Relaxed structures: P63/mmc Mg(0001) on P63/mmc Ti3Al(0001)

13 cells of Mg(0001) on 4 of Ti3Al(0001), with [52-70] along [11-20]; the film is strained by +1.4% and +1.4% in the plane and −0.5% along its normal. The learned potential PET-MAD placed the film on the substrate, for up to three pairs of terminations. DFT then relaxed up to 6 Å on each side of the interface, with the rest of the substrate held and the rest of the film rigid, and the same atoms of each slab alone.

The interface (Al20Mg65Ti60), relaxed in r2SCAN+rVV10:
145
Lattice="11.4809 0 0 -5.7405 9.9428 0 0 0 35.84" pbc="T T F"
Al -0.004 3.312 6.868
Al 5.736 3.312 6.868
Al -2.874 8.283 6.868
Al 2.866 8.283 6.868
Ti 1.517 0.874 6.974
Ti 4.214 0.877 6.968
Ti 7.257 0.874 6.974
Ti 9.955 0.877 6.968
Ti 2.867 3.208 6.971
Ti 8.607 3.208 6.971
Ti -1.353 5.845 6.974
Ti 1.344 5.848 6.968
Ti 4.387 5.845 6.974
Ti 7.085 5.848 6.968
Ti -0.003 8.179 6.971
Ti 5.737 8.179 6.971
Ti 0.002 1.684 9.197
Ti 5.742 1.684 9.197
Ti -1.413 4.133 9.199
Ti 1.416 4.131 9.196
Ti 4.328 4.133 9.199
Ti 7.156 4.131 9.196
Ti -2.869 6.656 9.197
Ti 2.872 6.656 9.197
Ti -4.283 9.104 9.199
Ti -1.455 9.103 9.196
Ti 1.457 9.104 9.199
Ti 4.286 9.103 9.196
Al 2.871 1.658 9.253
Al 8.611 1.658 9.253
Al 0.001 6.63 9.253
Al 5.741 6.63 9.253
Ti 1.465 0.846 11.538
Ti 4.276 0.846 11.538
Ti 7.205 0.846 11.538
Ti 10.016 0.846 11.538
Al 0 3.314 11.538
Ti 2.87 3.28 11.538
Al 5.741 3.314 11.538
Ti 8.611 3.28 11.538
Ti -1.405 5.817 11.538
Ti 1.405 5.817 11.538
Ti 4.335 5.817 11.538
Ti 7.146 5.817 11.538
Al -2.87 8.286 11.538
Ti 0 8.251 11.538
Al 2.87 8.286 11.538
Ti 5.741 8.251 11.538
Al 2.853 1.623 13.828
Ti -0.022 1.658 13.826
Al 8.59 1.688 13.833
Ti 1.445 4.125 13.823
Ti -1.432 4.157 13.826
Al 0.04 6.625 13.83
Al 5.743 6.63 13.836
Ti 5.707 1.677 13.884
Ti 4.29 4.12 13.891
Ti 7.104 4.136 13.875
Ti -2.843 6.628 13.893
Ti 2.9 6.691 13.879
Ti -4.261 9.063 13.872
Ti -1.433 9.072 13.883
Ti 1.477 9.128 13.884
Ti 4.297 9.142 13.897
Al -0.005 3.323 15.929
Ti 1.319 0.785 16.08
Ti 4.221 0.77 16.123
Ti 7.161 0.908 16.13
Ti 9.925 0.97 16.122
Ti 2.81 3.139 16.113
Ti 8.607 3.428 16.088
Ti 1.544 5.73 16.077
Ti -1.265 5.842 16.114
Ti 4.367 5.778 16.107
Ti 7.163 5.85 16.111
Ti 0.089 8.232 16.12
Ti 5.708 8.253 16.111
Al 5.703 3.307 16.166
Al -2.86 8.256 16.166
Al 2.899 8.309 16.175
Mg 0.021 3.239 18.584
Mg 10.806 0.114 18.731
Mg 2.423 1.126 18.708
Mg 5.392 1.748 18.67
Mg 8.44 2.253 18.709
Mg 3.07 4.268 18.742
Mg 6.123 4.77 18.657
Mg -2.374 5.409 18.736
Mg 0.666 6.422 18.712
Mg 3.984 7.172 18.664
Mg -4.357 7.796 18.654
Mg -1.356 8.683 18.662
Mg 1.748 9.328 18.67
Mg 10.189 1.977 21.247
Mg 1.766 2.773 21.248
Mg 4.826 3.512 21.231
Mg -0.442 5.02 21.246
Mg 5.744 6.571 21.244
Mg -2.621 7.305 21.231
Mg 3.563 8.905 21.232
Mg 4.005 0.447 21.27
Mg 7.057 1.206 21.268
Mg 7.901 4.224 21.265
Mg 2.635 5.887 21.267
Mg 0.447 8.123 21.268
Mg -4.781 9.615 21.262
Mg 10.608 0.203 23.812
Mg 2.218 0.968 23.812
Mg 5.309 1.733 23.812
Mg 8.4 2.498 23.812
Mg 0.01 3.263 23.812
Mg 3.101 4.027 23.812
Mg 6.192 4.792 23.812
Mg -2.198 5.557 23.812
Mg 0.893 6.322 23.812
Mg 3.984 7.087 23.812
Mg -4.406 7.852 23.812
Mg -1.315 8.617 23.812
Mg 1.776 9.381 23.812
Mg 3.986 0.458 26.394
Mg 7.077 1.222 26.394
Mg 10.168 1.987 26.394
Mg 1.778 2.752 26.394
Mg 4.869 3.517 26.394
Mg 7.96 4.282 26.394
Mg -0.43 5.047 26.394
Mg 2.661 5.811 26.394
Mg 5.752 6.576 26.394
Mg -2.638 7.341 26.394
Mg 0.453 8.106 26.394
Mg 3.544 8.871 26.394
Mg -4.846 9.636 26.394
Mg 10.608 0.203 28.993
Mg 2.218 0.968 28.993
Mg 5.309 1.732 28.993
Mg 8.4 2.497 28.993
Mg 0.01 3.262 28.993
Mg 3.102 4.027 28.993
Mg 6.193 4.792 28.993
Mg -2.197 5.556 28.993
Mg 0.894 6.321 28.993
Mg 3.985 7.086 28.993
Mg -4.405 7.851 28.993
Mg -1.314 8.616 28.993
Mg 1.777 9.381 28.993

The strained slab of P63/mmc Mg(0001) alone (Mg65), relaxed in r2SCAN+rVV10:
65
Lattice="11.4809 0 0 -5.7405 9.9428 0 0 0 24" pbc="T T F"
Mg 10.605 0.198 6.823
Mg 2.215 0.963 6.824
Mg 5.306 1.726 6.823
Mg 8.396 2.49 6.824
Mg 0.006 3.257 6.823
Mg 3.097 4.023 6.824
Mg 6.188 4.785 6.823
Mg -2.201 5.551 6.823
Mg 0.891 6.319 6.82
Mg 3.982 7.082 6.821
Mg -4.409 7.845 6.823
Mg -1.32 8.61 6.823
Mg 1.771 9.372 6.825
Mg 3.984 0.452 9.423
Mg 7.075 1.217 9.422
Mg 10.166 1.983 9.423
Mg 1.776 2.746 9.422
Mg 4.867 3.511 9.422
Mg 7.958 4.277 9.422
Mg -0.431 5.041 9.422
Mg 2.66 5.806 9.422
Mg 5.75 6.571 9.422
Mg -2.64 7.336 9.423
Mg 0.45 8.1 9.423
Mg 3.542 8.866 9.422
Mg -4.847 9.63 9.423
Mg 10.607 0.197 11.999
Mg 2.218 0.962 11.999
Mg 5.309 1.726 11.999
Mg 8.4 2.491 11.999
Mg 0.01 3.256 11.999
Mg 3.101 4.021 11.999
Mg 6.192 4.786 11.999
Mg -2.198 5.551 11.999
Mg 0.893 6.315 11.999
Mg 3.984 7.08 11.999
Mg -4.406 7.845 11.999
Mg -1.315 8.61 11.999
Mg 1.776 9.375 11.999
Mg 3.985 0.451 14.581
Mg 7.076 1.216 14.581
Mg 10.167 1.98 14.581
Mg 1.777 2.745 14.581
Mg 4.869 3.51 14.581
Mg 7.96 4.275 14.581
Mg -0.43 5.04 14.581
Mg 2.661 5.805 14.581
Mg 5.752 6.569 14.581
Mg -2.638 7.334 14.581
Mg 0.453 8.099 14.581
Mg 3.544 8.864 14.581
Mg -4.846 9.629 14.581
Mg 10.608 0.196 17.18
Mg 2.218 0.961 17.18
Mg 5.309 1.726 17.18
Mg 8.4 2.49 17.18
Mg 0.01 3.255 17.18
Mg 3.101 4.02 17.18
Mg 6.192 4.785 17.18
Mg -2.198 5.55 17.18
Mg 0.893 6.315 17.18
Mg 3.985 7.08 17.18
Mg -4.405 7.844 17.18
Mg -1.314 8.609 17.18
Mg 1.777 9.374 17.18
